Relaxed crystal structures

Bi2GeS4 (R-3m), relaxed in r2SCAN+D4:
{"group": "R-3m", "cell": {"a": 3.974, "c": 37.793}, "sites": [["Bi", "6c", 0, 0, 0.4238], ["Ge", "3a", 0, 0, 0], ["S", "6c", 0, 0, 0.1288], ["S", "6c", 0, 0, 0.293]]}

Bi2SCl4 (I4/mcm), relaxed in r2SCAN+D4:
{"group": "I4/mcm", "cell": {"a": 7.818, "c": 13.039}, "sites": [["Bi", "8h", 0.1918, 0.6918, 0], ["S", "4c", 0, 0, 0], ["Cl", "16l", 0.1456, 0.6456, 0.3606]]}

Bi2SCl4 (Ima2), relaxed in r2SCAN+D4:
{"group": "Ima2", "cell": {"a": 12.547, "b": 8.104, "c": 8.227}, "sites": [["Bi", "4b", 0.25, 0.7201, 0.192], ["Bi", "4b", 0.25, 0.323, 0.8357], ["S", "4b", 0.25, 0.0067, 0.0746], ["Cl", "8c", 0.3877, 0.84, 0.4166], ["Cl", "8c", 0.3904, 0.1408, 0.708]]}

Bi2SF4 (Cm), relaxed in r2SCAN+D4:
{"group": "Cm", "cell": {"a": 4.091, "b": 15.372, "c": 4.352, "beta": 117.57}, "sites": [["Bi", "4b", 0, 0.1305, 0], ["S", "2a", 0.4658, 0, 0.1951], ["F", "4b", 0.4969, 0.2026, 0.1652], ["F", "4b", 0.1829, 0.1376, 0.553]]}

Bi2TeF4 (Cm), relaxed in r2SCAN+D4:
{"group": "Cm", "cell": {"a": 4.233, "b": 15.943, "c": 4.409, "beta": 115.85}, "sites": [["Bi", "4b", 0, 0.1391, 0], ["Te", "2a", 0.5222, 0, 0.2316], ["F", "4b", 0.4869, 0.2073, 0.1374], ["F", "4b", 0.1671, 0.1492, 0.5368]]}

Bi2PtO4 (Cmce), relaxed in r2SCAN+D4:
{"group": "Cmce", "cell": {"a": 15.385, "b": 5.495, "c": 5.493}, "sites": [["Bi", "8d", 0.3487, 0, 0], ["Pt", "4a", 0, 0, 0], ["O", "16g", 0.0962, 0.1747, 0.1748]]}

Bi2ZnO4 (Ccce), relaxed in r2SCAN+D4:
{"group": "Ccce", "origin": 1, "cell": {"a": 15.213, "b": 5.393, "c": 5.393}, "sites": [["Bi", "8e", 0.3502, 0, 0], ["Zn", "4a", 0, 0, 0], ["O", "16i", 0.0886, 0.194, 0.1941]]}

Bi2HgO4 (P21/c), relaxed in r2SCAN+D4:
{"group": "P2_1/c", "cell": {"a": 3.963, "b": 5.692, "c": 11.417, "beta": 102.7}, "sites": [["Bi", "4e", 0.7075, 0.4773, 0.1854], ["Hg", "2a", 0, 0, 0], ["O", "4e", 0.1866, 0.1913, 0.1479], ["O", "4e", 0.7897, 0.2017, 0.3171]]}

Bi2PtO4 (P-1), relaxed in r2SCAN+D4:
{"group": "P-1", "cell": {"a": 3.72, "b": 5.516, "c": 5.595, "alpha": 66.14, "beta": 85.21, "gamma": 87.1}, "sites": [["Bi", "2i", 0.2451, 0.3291, 0.3059], ["Pt", "1a", 0, 0, 0], ["O", "2i", 0.77, 0.0854, 0.3002], ["O", "2i", 0.2477, 0.3486, 0.9121]]}
